Relaxed structures from a DFT study of an O vacancy in amorphous Ga-Zn oxide (Ga:Zn = 5:1)

They can include metastable forms and reference structures, such as a clean host or a free molecule. Learned potentials proposed many of the starting structures, and made any amorphous part.

A periodic cell (Ga60O101Zn12, charge +2), relaxed in r2SCAN:
173
Lattice="12.8622 0 0 0 12.8622 0 0 0 12.8622" pbc="T T T"
O 12.271 6.505 0.014
Ga 4.408 1.631 0.127
O 2.66 2.196 0.099
O 9.603 8.235 0.127
O 10.605 1.151 0.22
O 2.193 5.743 0.329
O 6.732 8.313 0.448
O 8 5.581 0.483
Ga 2.586 9.918 0.499
O 7.878 1.352 0.565
O 5.044 5.995 0.749
O 1.113 8.766 0.715
Ga 9.855 9.926 0.949
Ga 8.204 7.296 0.983
O 3.893 8.723 1.047
O 0.456 0.369 1.098
O 5.747 11.076 1.075
O 2.846 11.594 1.248
O 10.5 4.653 1.342
O 0.443 3.931 1.434
Ga 12.204 5.441 1.581
Ga 3.513 5.49 1.589
Ga 11.599 0.71 1.697
Ga 6.646 9.648 1.784
O 4.668 1.122 1.92
O 8.371 10.307 1.973
Zn 12.785 8.555 2.211
Ga 7.506 1.815 2.307
O 10.998 9.344 2.275
Zn 4.556 12.045 2.252
O 3.343 3.791 2.432
O 10.804 12.131 2.409
Ga 1.622 12.454 2.399
Ga 1.523 3.235 2.727
Ga 10.354 3.485 2.771
O 8.488 7.582 2.771
O 0.613 10.951 2.818
O 12.738 6.654 2.853
O 11.514 2.058 2.976
Zn 4.067 8.252 3.013
Ga 4.555 2.53 3.109
O 6.309 3.011 3.15
O 3.321 6.466 3.113
Zn 9.031 11.798 3.135
O 7.634 0.209 3.18
O 1.747 1.486 3.212
O 5.967 8.637 3.177
O 8.718 2.907 3.266
Ga 11.724 10.881 3.531
Ga 9.636 8.758 3.784
O 5.31 11.743 4.058
O 2.559 12.079 4.082
O 10.871 4.557 4.191
Ga 7.062 7.412 4.169
O 12.825 9.117 4.235
O 3.22 9.529 4.179
O 1.216 4.291 4.268
O 10.041 10.513 4.332
Ga 1.522 10.197 4.367
O 8.001 5.587 4.538
Ga 2.406 5.761 4.519
Ga 7.537 3.759 4.552
Ga 12.564 7.296 4.699
O 10.663 7.455 4.65
Ga 6.774 12.591 4.722
Ga 2.585 0.893 4.782
Zn 11.353 1.244 4.776
O 4.082 1.966 4.872
O 12.18 12.29 4.899
Ga 9.774 5.896 4.967
O 8.208 8.543 5.103
Ga 4.353 10.619 5.126
Ga 12.426 4.272 5.19
O 1.564 7.209 5.224
O 5.671 7.015 5.416
O 9.747 0.566 5.534
O 6.06 3.877 5.74
O 7.829 11.489 5.737
O 6.742 1.225 5.816
O 3.503 5.184 5.892
O 12.237 2.636 5.989
O 12.421 5.86 6.043
Zn 9.961 11.586 6.016
O 5.577 9.596 6.126
O 8.588 3.197 6.227
Ga 7.398 9.784 6.153
O 1.292 10.609 6.235
O 1.588 0.883 6.318
Ga 5.35 5.452 6.288
Ga 0.447 12.259 6.314
Ga 5.233 2.281 6.36
Ga 8.479 1.347 6.548
O 3.828 11.509 6.69
O 9.965 5.715 6.826
Ga 1.587 7.607 7.042
Ga 4.873 8.123 7.02
O 3.094 8.684 7.027
Ga 0.651 2.209 7.228
O 10.658 10.239 7.154
O 12.665 8.068 7.292
Ga 9.166 4.269 7.577
Ga 2.974 4.715 7.586
Ga 11.459 6.673 7.586
Zn 12.5 10.015 7.719
Ga 2.607 10.397 7.7
O 4.898 1.059 7.831
O 4.505 3.638 7.834
O 5.152 6.45 7.914
O 7.801 9.303 7.888
O 1.651 3.552 7.953
O 12.665 12.077 7.986
Ga 4.948 12.075 8.074
O 2.145 6.264 8.249
O 8.749 0.694 8.258
Ga 9.577 9.463 8.344
O 10.075 7.698 8.693
O 10.157 3.312 8.802
O 8.094 5.232 8.817
O 1.314 9.641 8.825
O 6.512 11.479 8.774
O 5.023 8.836 8.882
O 0.414 1.651 8.956
O 12.185 5.76 9.063
Ga 4.706 2.361 9.179
O 3.617 11.28 9.242
Ga 9.784 1.623 9.428
Ga 6.662 9.661 9.402
Ga 8.73 6.851 9.632
Ga 1.04 6.037 9.729
Zn 8.042 12.254 9.7
Ga 12.836 12.786 9.699
Ga 1.561 2.813 9.838
Ga 5.487 7.005 9.774
O 9.373 10.587 9.82
O 6.396 2.553 9.883
Ga 7.013 4.291 9.975
Zn 11.049 4.631 10.013
O 7.232 7.831 10.029
O 3.205 1.944 10.088
O 11.21 0.812 10.32
Ga 4.004 9.569 10.433
O 12.463 11.083 10.47
Zn 3.265 12.755 10.544
O 1.546 4.502 10.608
Ga 0.745 9.501 10.585
O 5.777 5.404 10.668
O 1.155 7.531 10.831
O 8.722 1.261 10.936
O 5.65 10.192 11.04
Ga 10.797 10.552 10.983
O 1.422 12.825 10.999
O 9.838 6.163 11.084
O 4.376 7.766 11.127
O 11.692 8.894 11.187
O 8.008 3.857 11.509
O 2.456 9.947 11.463
O 10.766 3.727 11.632
Ga 11.443 2.052 11.722
O 0.379 2.406 11.682
O 7.644 12.014 11.681
Ga 7.244 2.161 11.765
O 4.724 0.14 11.87
Ga 10.934 7.442 11.955
Ga 5.956 11.603 12.19
Ga 9.066 0.096 12.484
Ga 1.337 1.013 12.476
Zn 1.508 3.954 12.55
Ga 9.408 4.712 12.487
O 5.713 2.873 12.616
Zn 6.234 4.826 12.641
Ga 1.195 7.172 12.642
O 10.143 11.271 12.572
Ga 5.022 7.707 12.855

A periodic cell (Ga60O101Zn12, charge +2), relaxed in HSE06:
173
Lattice="12.8622 0 0 0 12.8622 0 0 0 12.8622" pbc="T T T"
O 12.266 6.51 0.017
Ga 4.405 1.625 0.121
O 2.662 2.192 0.079
O 9.608 8.234 0.136
O 10.623 1.13 0.213
O 2.191 5.745 0.327
O 8.014 5.584 0.494
O 6.734 8.301 0.451
Ga 2.588 9.906 0.5
O 7.896 1.363 0.579
O 5.035 5.987 0.738
O 1.12 8.755 0.717
Ga 8.211 7.296 0.989
O 3.899 8.718 1.043
Ga 9.853 9.924 0.951
O 0.463 0.369 1.111
O 5.764 11.071 1.06
O 10.511 4.643 1.344
O 2.845 11.568 1.268
O 0.454 3.94 1.445
Ga 12.206 5.439 1.577
Ga 3.509 5.49 1.585
Ga 11.602 0.704 1.699
Ga 6.647 9.639 1.776
O 4.652 1.123 1.914
O 8.367 10.302 1.966
Zn 12.781 8.555 2.21
Zn 4.572 12.044 2.238
Ga 7.522 1.815 2.319
O 10.996 9.35 2.276
O 3.349 3.792 2.429
O 10.806 12.129 2.411
Ga 1.625 12.443 2.403
Ga 1.532 3.242 2.731
Ga 10.355 3.487 2.777
O 12.727 6.653 2.848
O 8.486 7.589 2.774
O 0.607 10.954 2.836
O 11.491 2.046 2.976
Zn 4.065 8.255 3.015
Ga 4.557 2.527 3.103
O 3.32 6.461 3.11
Zn 9.028 11.785 3.125
O 7.644 0.214 3.194
O 1.749 1.496 3.21
O 6.312 2.996 3.153
O 5.97 8.631 3.167
O 8.714 2.925 3.268
Ga 11.72 10.884 3.532
Ga 9.639 8.754 3.787
O 5.303 11.754 4.067
O 2.54 12.089 4.09
O 10.874 4.553 4.197
Ga 7.064 7.417 4.17
O 12.834 9.107 4.231
O 3.219 9.538 4.184
O 1.218 4.299 4.266
O 10.043 10.507 4.33
Ga 1.52 10.197 4.373
O 8.01 5.589 4.539
Ga 2.411 5.76 4.516
Ga 7.535 3.768 4.552
O 10.661 7.45 4.645
Ga 12.563 7.292 4.687
Ga 6.773 12.593 4.724
Ga 2.578 0.904 4.775
Zn 11.351 1.244 4.787
O 4.081 1.966 4.866
O 12.169 12.284 4.915
Ga 9.78 5.893 4.973
O 8.205 8.548 5.1
Ga 4.354 10.621 5.128
Ga 12.43 4.276 5.189
O 1.558 7.193 5.226
O 5.678 7.011 5.414
O 9.753 0.575 5.574
O 6.055 3.88 5.733
O 7.826 11.481 5.723
O 6.738 1.218 5.824
O 3.505 5.188 5.893
O 12.251 2.645 5.99
O 12.409 5.865 6.034
Zn 9.965 11.582 6.011
O 5.575 9.585 6.119
O 8.567 3.199 6.242
Ga 7.394 9.784 6.151
O 1.293 10.609 6.237
O 1.58 0.888 6.306
Ga 5.349 5.455 6.281
Ga 0.453 12.258 6.314
Ga 5.231 2.281 6.352
Ga 8.469 1.351 6.561
O 3.828 11.489 6.699
O 9.969 5.711 6.83
Ga 1.584 7.59 7.038
Ga 4.866 8.121 7.019
O 3.087 8.67 7.035
Ga 0.654 2.206 7.23
O 10.66 10.25 7.174
O 12.672 8.058 7.304
Ga 9.164 4.272 7.578
Ga 2.979 4.708 7.58
Ga 11.463 6.671 7.589
Zn 12.508 10.015 7.713
Ga 2.605 10.383 7.703
O 4.902 1.054 7.826
O 4.505 3.628 7.821
O 1.667 3.54 7.946
O 5.157 6.453 7.907
O 7.806 9.317 7.884
O 12.687 12.083 7.989
Ga 4.936 12.073 8.077
O 2.139 6.248 8.243
O 8.73 0.711 8.277
Ga 9.578 9.464 8.348
O 10.069 7.697 8.689
O 10.153 3.313 8.795
O 8.101 5.228 8.828
O 1.312 9.65 8.832
O 6.5 11.469 8.758
O 5.016 8.833 8.88
O 0.425 1.655 8.956
O 12.185 5.759 9.065
Ga 4.718 2.357 9.167
O 3.615 11.278 9.245
Ga 9.782 1.632 9.432
Ga 6.653 9.656 9.385
Ga 8.731 6.851 9.629
Ga 1.04 6.031 9.727
Zn 8.035 12.245 9.675
Ga 12.834 12.791 9.7
Ga 1.579 2.81 9.825
Ga 5.491 7.007 9.77
O 9.38 10.584 9.823
O 6.397 2.563 9.882
Ga 7.01 4.294 9.979
Zn 11.039 4.628 10.009
O 7.232 7.831 10.007
O 3.216 1.943 10.072
O 11.215 0.83 10.308
Ga 4.013 9.57 10.438
O 12.461 11.085 10.477
Zn 3.252 12.756 10.547
O 1.542 4.492 10.598
Ga 0.746 9.505 10.586
O 5.779 5.411 10.661
O 1.147 7.523 10.83
O 8.753 1.309 10.961
O 5.66 10.198 11.027
Ga 10.798 10.555 10.988
O 1.411 12.838 11.004
O 9.836 6.175 11.086
O 4.394 7.774 11.126
O 11.692 8.9 11.197
O 7.989 3.877 11.524
O 2.46 9.935 11.465
O 10.751 3.728 11.631
Ga 11.433 2.056 11.721
O 0.364 2.408 11.697
O 7.623 12.081 11.651
Ga 7.258 2.169 11.776
O 4.705 0.124 11.881
Ga 10.933 7.447 11.957
Ga 5.958 11.607 12.177
Ga 9.067 0.112 12.476
Ga 1.323 1.021 12.481
Zn 1.513 3.948 12.546
Ga 9.408 4.718 12.488
O 5.717 2.856 12.612
Zn 6.238 4.82 12.642
Ga 1.189 7.168 12.639
O 10.112 11.265 12.565
Ga 5.024 7.699 12.856

A periodic cell (Ga60O101Zn12, charge +2), relaxed in r2SCAN:
173
Lattice="12.8622 0 0 0 12.8622 0 0 0 12.8622" pbc="T T T"
O 12.287 6.507 0.021
Ga 4.399 1.634 0.136
O 2.65 2.179 0.093
O 9.648 8.33 0.076
O 2.231 5.703 0.227
O 10.566 1.174 0.26
Ga 4.995 7.757 0.259
O 8.015 5.674 0.473
O 6.729 8.389 0.48
O 7.82 1.296 0.557
Ga 2.574 9.899 0.593
O 1.113 8.729 0.707
O 5.051 5.996 0.859
Ga 8.246 7.403 0.898
Ga 9.926 9.999 0.963
O 5.764 11.187 1.033
O 0.438 0.338 1.087
O 3.89 8.789 1.257
O 2.846 11.603 1.259
O 0.445 3.948 1.42
O 10.493 4.649 1.352
Ga 12.2 5.443 1.593
Ga 3.455 5.466 1.585
Ga 11.592 0.694 1.703
Ga 6.675 9.792 1.768
O 4.653 1.106 1.921
O 8.409 10.402 1.906
Zn 12.823 8.551 2.235
Ga 7.476 1.755 2.303
O 11.02 9.334 2.293
Zn 4.539 12.031 2.288
O 10.815 12.091 2.398
Ga 1.597 12.433 2.393
O 3.314 3.778 2.45
Ga 1.49 3.187 2.704
O 8.549 7.632 2.69
Ga 10.345 3.464 2.77
O 0.617 10.9 2.796
O 12.706 6.656 2.876
O 11.51 2.036 2.99
O 6.311 3.017 3.045
O 3.004 6.525 2.98
Ga 4.558 2.529 3.101
Zn 9.042 11.822 3.144
O 7.595 0.169 3.22
O 1.741 1.446 3.2
Zn 4.201 8.083 3.239
O 6.038 8.889 3.203
O 8.722 2.832 3.257
Ga 11.735 10.857 3.555
Ga 9.659 8.745 3.797
Ga 7.101 7.411 3.924
O 5.269 11.707 4.113
O 2.517 12.035 4.082
O 1.097 4.243 4.213
O 10.837 4.528 4.205
O 5.492 6.649 4.321
O 12.828 9.131 4.283
O 3.213 9.442 4.261
O 10.018 10.502 4.338
Ga 2.257 5.717 4.419
Ga 1.549 10.209 4.389
Ga 7.549 3.76 4.477
O 8.06 5.556 4.473
Ga 12.553 7.304 4.715
O 10.665 7.453 4.678
Ga 2.598 0.855 4.765
Zn 11.319 1.223 4.795
O 4.107 1.904 4.845
Ga 6.749 12.537 4.77
O 12.182 12.293 4.871
Ga 9.775 5.888 4.989
O 8.188 8.407 5.086
Ga 12.373 4.241 5.203
O 1.55 7.183 5.244
Ga 4.418 10.471 5.151
O 9.697 0.525 5.538
O 6.036 3.862 5.573
O 3.417 4.981 5.645
Ga 5.236 5.504 5.673
O 6.739 1.191 5.84
O 7.739 11.351 5.773
O 12.228 2.609 6.017
O 12.399 5.842 6.048
Zn 9.861 11.543 6.031
O 5.542 9.259 6.102
Ga 7.355 9.614 6.15
O 1.608 0.87 6.308
Ga 5.245 2.303 6.332
O 8.553 3.208 6.255
O 1.274 10.646 6.268
Ga 0.409 12.289 6.317
Ga 8.468 1.369 6.561
O 3.907 11.373 6.718
O 9.946 5.728 6.851
Ga 1.55 7.56 7.047
O 10.637 10.217 7.143
Ga 0.724 2.25 7.193
O 2.998 8.703 7.171
O 5.031 6.317 7.333
Ga 4.709 8.088 7.264
O 12.659 8.062 7.334
Ga 3.175 4.769 7.468
Ga 9.112 4.301 7.596
Ga 11.464 6.651 7.598
Zn 12.476 10.039 7.727
Ga 2.548 10.439 7.737
O 4.928 0.994 7.834
O 4.59 3.548 7.762
O 1.82 3.561 7.865
O 7.788 9.181 7.903
O 12.588 12.144 7.977
Ga 4.971 12.036 8.083
O 2.209 6.232 8.211
O 8.745 0.711 8.278
Ga 9.573 9.424 8.332
O 10.108 7.688 8.725
O 6.545 11.403 8.722
O 10.122 3.353 8.81
O 0.458 1.718 8.935
O 8.077 5.285 8.869
O 1.236 9.767 8.876
O 5.069 8.63 9.046
Ga 4.761 2.32 9.141
O 12.225 5.735 9.053
O 3.642 11.236 9.276
Ga 9.771 1.669 9.444
Ga 6.726 9.653 9.44
Zn 8.061 12.247 9.634
Ga 1.682 2.866 9.71
Ga 1.093 6.028 9.697
Ga 8.784 6.853 9.686
Ga 12.824 12.851 9.687
O 9.347 10.551 9.801
O 6.416 2.59 9.897
Ga 6.985 4.335 10.002
Zn 11.101 4.613 10.018
O 3.261 1.958 10.074
Ga 5.609 7.163 10.23
O 7.348 7.898 10.211
O 11.21 0.871 10.314
Ga 3.992 9.634 10.55
O 12.435 11.164 10.503
Zn 3.272 12.792 10.533
O 1.552 4.481 10.574
Ga 0.719 9.559 10.629
O 5.716 5.434 10.688
O 1.178 7.528 10.802
O 1.432 0 10.96
O 8.748 1.356 10.978
O 5.68 10.235 11.018
Ga 10.782 10.581 10.962
O 9.881 6.19 11.119
O 11.729 8.936 11.181
O 4.367 7.876 11.387
O 2.433 9.971 11.534
O 10.725 3.74 11.628
O 7.95 3.923 11.568
O 7.665 12.05 11.585
O 4.749 0.187 11.824
Ga 11.409 2.07 11.76
Ga 7.232 2.192 11.778
O 0.326 2.409 11.761
Ga 10.986 7.477 11.961
Ga 5.987 11.674 12.152
Ga 9.059 0.119 12.464
Ga 1.31 1.012 12.466
Zn 1.482 3.925 12.516
Ga 9.41 4.752 12.5
O 10.148 11.316 12.544
O 5.696 2.895 12.635
Ga 1.221 7.147 12.612
Zn 6.253 4.82 12.761

A periodic cell (Ga60O101Zn12, charge +2), relaxed in HSE06:
173
Lattice="12.8622 0 0 0 12.8622 0 0 0 12.8622" pbc="T T T"
O 12.28 6.517 0.029
Ga 4.395 1.627 0.125
O 2.651 2.172 0.065
O 9.654 8.329 0.087
O 2.224 5.703 0.221
O 10.57 1.15 0.262
Ga 4.997 7.75 0.262
O 8.028 5.678 0.488
O 6.731 8.376 0.483
O 7.828 1.299 0.568
Ga 2.574 9.886 0.594
O 1.119 8.719 0.712
O 5.038 5.989 0.845
Ga 8.253 7.404 0.905
Ga 9.925 9.998 0.966
O 5.779 11.181 1.016
O 0.443 0.327 1.101
O 3.893 8.781 1.252
O 2.845 11.576 1.28
O 0.457 3.965 1.437
O 10.504 4.642 1.355
Ga 12.202 5.445 1.595
Ga 3.446 5.462 1.576
Ga 11.596 0.686 1.706
Ga 6.677 9.785 1.757
O 4.635 1.104 1.911
O 8.406 10.398 1.899
Zn 12.818 8.553 2.237
Ga 7.49 1.752 2.312
O 11.017 9.341 2.297
Zn 4.554 12.027 2.274
O 3.318 3.775 2.442
O 10.819 12.088 2.403
Ga 1.601 12.421 2.399
Ga 1.497 3.194 2.71
O 8.545 7.644 2.694
Ga 10.348 3.465 2.774
O 0.613 10.9 2.817
O 12.697 6.658 2.877
O 11.489 2.026 2.99
O 6.313 3.001 3.038
O 3.013 6.513 2.979
Ga 4.559 2.523 3.088
Zn 9.043 11.809 3.135
O 7.607 0.171 3.234
O 1.741 1.454 3.197
Zn 4.193 8.091 3.237
O 6.037 8.892 3.192
O 8.719 2.847 3.254
Ga 11.733 10.86 3.561
Ga 9.661 8.743 3.801
Ga 7.101 7.429 3.923
O 5.268 11.709 4.123
O 2.503 12.043 4.09
O 1.096 4.25 4.213
O 10.837 4.524 4.21
O 5.503 6.659 4.32
O 12.832 9.126 4.285
O 3.21 9.448 4.274
O 10.02 10.498 4.339
Ga 2.256 5.717 4.415
Ga 1.546 10.211 4.398
Ga 7.551 3.769 4.469
O 8.069 5.556 4.475
Ga 12.548 7.303 4.711
O 10.66 7.449 4.675
Ga 2.594 0.865 4.756
Zn 11.32 1.224 4.807
O 4.109 1.902 4.832
Ga 6.751 12.535 4.773
O 12.174 12.287 4.891
Ga 9.78 5.885 4.996
O 8.183 8.417 5.083
Ga 12.376 4.247 5.201
O 1.542 7.168 5.248
Ga 4.419 10.471 5.158
O 6.033 3.863 5.55
O 9.702 0.536 5.573
O 3.419 4.974 5.627
Ga 5.232 5.499 5.648
O 6.739 1.186 5.843
O 7.734 11.346 5.771
O 12.243 2.621 6.02
O 12.384 5.848 6.04
Zn 9.863 11.542 6.027
O 5.538 9.252 6.109
Ga 7.35 9.614 6.154
O 1.603 0.879 6.295
Ga 5.247 2.302 6.313
O 8.532 3.212 6.271
O 1.274 10.648 6.273
Ga 0.419 12.293 6.32
Ga 8.46 1.375 6.572
O 3.903 11.352 6.729
O 9.948 5.725 6.856
Ga 1.543 7.545 7.046
Ga 0.733 2.255 7.192
O 2.987 8.689 7.184
O 10.637 10.233 7.166
O 4.994 6.304 7.308
Ga 4.698 8.08 7.263
O 12.662 8.053 7.339
Ga 3.204 4.78 7.453
Ga 9.107 4.305 7.599
Ga 11.466 6.648 7.603
O 4.605 3.533 7.74
Zn 12.482 10.041 7.719
Ga 2.542 10.425 7.742
O 4.942 0.979 7.827
O 1.856 3.555 7.841
O 7.795 9.185 7.901
O 12.616 12.157 7.984
Ga 4.96 12.027 8.087
O 2.201 6.216 8.204
O 8.727 0.724 8.294
Ga 9.575 9.423 8.338
O 10.103 7.687 8.724
O 6.532 11.382 8.709
O 10.114 3.351 8.803
O 0.482 1.737 8.936
O 8.082 5.284 8.881
O 1.23 9.771 8.883
O 5.068 8.613 9.043
Ga 4.793 2.312 9.12
O 12.226 5.733 9.055
O 3.639 11.228 9.281
Ga 9.763 1.675 9.45
Ga 6.713 9.638 9.425
Zn 8.057 12.223 9.604
Ga 12.825 0.005 9.689
Ga 1.734 2.876 9.667
Ga 1.095 6.018 9.696
Ga 8.787 6.854 9.689
O 9.358 10.551 9.803
O 6.43 2.599 9.895
O 3.292 1.958 10.048
Ga 6.984 4.342 10.011
Zn 11.1 4.599 10.009
Ga 5.613 7.169 10.24
O 7.348 7.897 10.2
O 11.217 0.896 10.301
O 12.436 11.175 10.512
Zn 3.259 12.801 10.533
O 1.548 4.463 10.56
Ga 0.716 9.568 10.631
Ga 3.995 9.638 10.556
O 5.712 5.44 10.675
O 1.17 7.516 10.802
O 1.423 0.026 10.961
O 8.781 1.403 11.008
O 5.686 10.234 11.006
Ga 10.787 10.589 10.967
O 9.879 6.205 11.125
O 11.732 8.946 11.191
O 4.38 7.889 11.391
O 2.433 9.96 11.537
O 10.705 3.745 11.625
O 7.931 3.945 11.586
O 7.646 12.11 11.554
O 4.731 0.169 11.831
Ga 11.38 2.074 11.768
Ga 7.246 2.201 11.789
O 0.285 2.41 11.824
Ga 10.987 7.485 11.964
Ga 5.988 11.676 12.136
Ga 9.055 0.129 12.46
Ga 1.289 1.022 12.475
Zn 1.475 3.916 12.51
Ga 9.411 4.763 12.502
O 10.118 11.309 12.539
O 5.699 2.878 12.629
Ga 1.213 7.143 12.609
Zn 6.258 4.811 12.771

A periodic cell (Ga60O101Zn12, charge +2), relaxed in r2SCAN:
173
Lattice="12.8622 0 0 0 12.8622 0 0 0 12.8622" pbc="T T T"
Ga 9.585 4.491 0.009
Ga 4.354 1.343 0.068
O 4.593 5.641 0.274
O 12.071 6.548 0.328
O 10.584 1.227 0.427
O 6.616 7.98 0.391
O 9.118 6.218 0.486
Ga 2.562 9.763 0.519
O 7.79 1.175 0.552
O 1.816 5.666 0.566
O 0.991 8.77 0.819
O 5.841 10.841 0.919
O 3.747 8.397 0.973
Ga 10.18 10.261 1.018
O 0.547 0.259 1.166
Ga 7.622 6.759 1.358
O 2.899 11.363 1.35
O 0.414 3.655 1.55
O 10.71 4.427 1.57
Ga 3.362 5.392 1.579
Ga 6.91 9.483 1.647
Ga 12.402 5.293 1.733
O 8.464 10.551 1.663
Ga 11.673 0.601 1.759
O 4.46 0.883 1.867
Ga 7.553 1.768 2.243
Zn 4.718 11.81 2.16
O 10.982 9.173 2.299
O 10.884 11.886 2.281
O 3.254 3.688 2.404
Zn 12.74 8.344 2.407
O 6.495 5.893 2.531
O 8.369 7.978 2.54
Ga 1.8 12.42 2.469
O 6.19 2.935 2.587
Ga 4.504 2.388 2.935
Ga 1.508 3.078 2.871
O 8.585 3.211 2.869
Zn 4.133 8.298 2.914
Ga 10.393 3.298 2.964
O 0.285 6.458 2.998
O 5.973 8.784 3.089
O 0.658 11.109 3.069
Zn 9.014 11.755 3.122
O 11.431 1.802 3.182
O 3.451 6.293 3.245
O 1.83 1.35 3.344
O 7.823 0.354 3.359
Ga 7.187 4.412 3.464
Ga 9.651 8.739 3.73
Ga 11.775 10.892 3.716
Ga 7.039 7.45 4.03
O 5.482 11.691 3.983
O 3.244 9.471 4.149
O 2.833 12.002 4.154
O 1.071 4.195 4.319
Ga 1.826 5.942 4.331
O 12.755 9.222 4.303
O 10.034 10.529 4.346
O 10.778 4.324 4.449
O 8.129 5.758 4.435
Ga 1.58 10.17 4.437
O 10.673 7.401 4.601
Ga 4.675 5.635 4.692
O 4.268 1.964 4.759
O 5.82 4.201 4.797
Ga 6.795 12.646 4.781
Ga 2.849 0.803 4.873
O 8.197 8.568 5.002
Ga 4.377 10.676 5.045
Zn 11.404 1.305 5.098
Ga 9.802 5.832 5.074
O 5.56 7.101 5.249
O 12.066 12.293 5.165
O 1.431 7.394 5.343
Ga 12.419 7.641 5.269
Ga 12.38 4.242 5.372
O 3.196 5.302 5.681
O 7.888 11.522 5.733
O 9.7 0.793 5.774
Ga 5.645 2.778 5.984
Ga 7.369 9.806 6.046
Zn 9.947 11.73 6.022
O 6.558 1.118 6.062
O 12.335 5.86 6.141
O 5.562 9.59 6.056
O 12.429 2.637 6.245
O 1.734 0.883 6.337
O 1.361 10.674 6.257
Ga 0.511 12.3 6.443
O 3.921 11.609 6.673
Ga 8.319 1.404 6.766
O 7.901 3.19 6.759
O 9.877 5.637 6.918
Ga 4.873 8.004 6.868
O 3.15 8.697 6.896
Ga 1.116 2.4 7.207
Ga 1.575 7.761 7.233
O 12.507 8.133 7.176
O 10.733 10.486 7.252
O 4.867 3.391 7.528
Ga 3.494 5.056 7.494
Ga 2.706 10.362 7.605
Ga 8.95 4.278 7.721
Ga 11.386 6.621 7.676
O 7.851 9.214 7.725
O 2.163 3.775 7.858
O 4.837 6.323 7.903
Zn 12.418 10.125 8.147
Ga 9.585 9.506 8.197
Ga 4.953 12.01 8.165
O 0.095 12.141 8.213
O 2.107 6.384 8.339
O 8.729 0.63 8.417
O 10.123 7.783 8.587
O 6.568 11.358 8.589
O 5.124 8.722 8.728
O 1.41 9.378 8.689
O 10.109 3.344 8.85
O 4.47 0.718 8.985
O 0.972 1.919 9
Ga 5.073 2.457 9.139
O 8.185 5.316 9.068
O 12.18 5.703 9.053
O 3.604 10.988 9.199
Ga 6.744 9.557 9.259
Ga 9.781 1.662 9.471
Ga 5.464 6.954 9.611
Ga 8.822 6.99 9.637
Zn 8.017 12.126 9.602
Ga 0.171 0.389 9.659
Ga 2.061 3.261 9.692
Ga 0.977 6.069 9.748
O 9.203 10.404 9.808
O 6.748 2.694 9.968
O 7.228 7.804 9.953
Zn 10.93 4.716 10.073
O 11.35 0.94 10.238
O 3.791 3.209 10.25
O 12.193 10.09 10.274
Ga 7.262 4.452 10.372
Ga 4.107 9.485 10.35
Zn 3.326 12.616 10.399
Ga 1.003 9.338 10.504
O 5.748 5.397 10.583
O 1.386 4.588 10.748
O 9.998 6.337 10.906
O 5.765 10.117 10.899
O 1.444 12.723 10.931
O 0.902 7.505 10.965
O 4.327 7.698 10.978
Ga 10.543 10.285 11.057
O 9.027 1.561 11.169
O 2.531 9.848 11.468
O 7.601 12.246 11.493
O 10.854 3.822 11.74
Zn 4.668 4.242 11.747
Ga 11.307 2.054 11.816
Ga 7.292 2.203 11.864
O 0.242 2.258 11.859
O 4.583 12.691 11.889
O 7.978 3.989 12.065
Ga 6.028 11.503 12.082
O 5.559 2.619 12.448
O 10.33 8.988 12.407
O 10.27 11.526 12.426
Ga 9.088 0.132 12.461
Ga 1.291 0.902 12.468
Ga 10.46 7.189 12.464
Zn 1.285 3.79 12.596
Ga 4.905 7.452 12.716
O 2.675 2.068 12.758
Ga 0.96 7.157 12.783
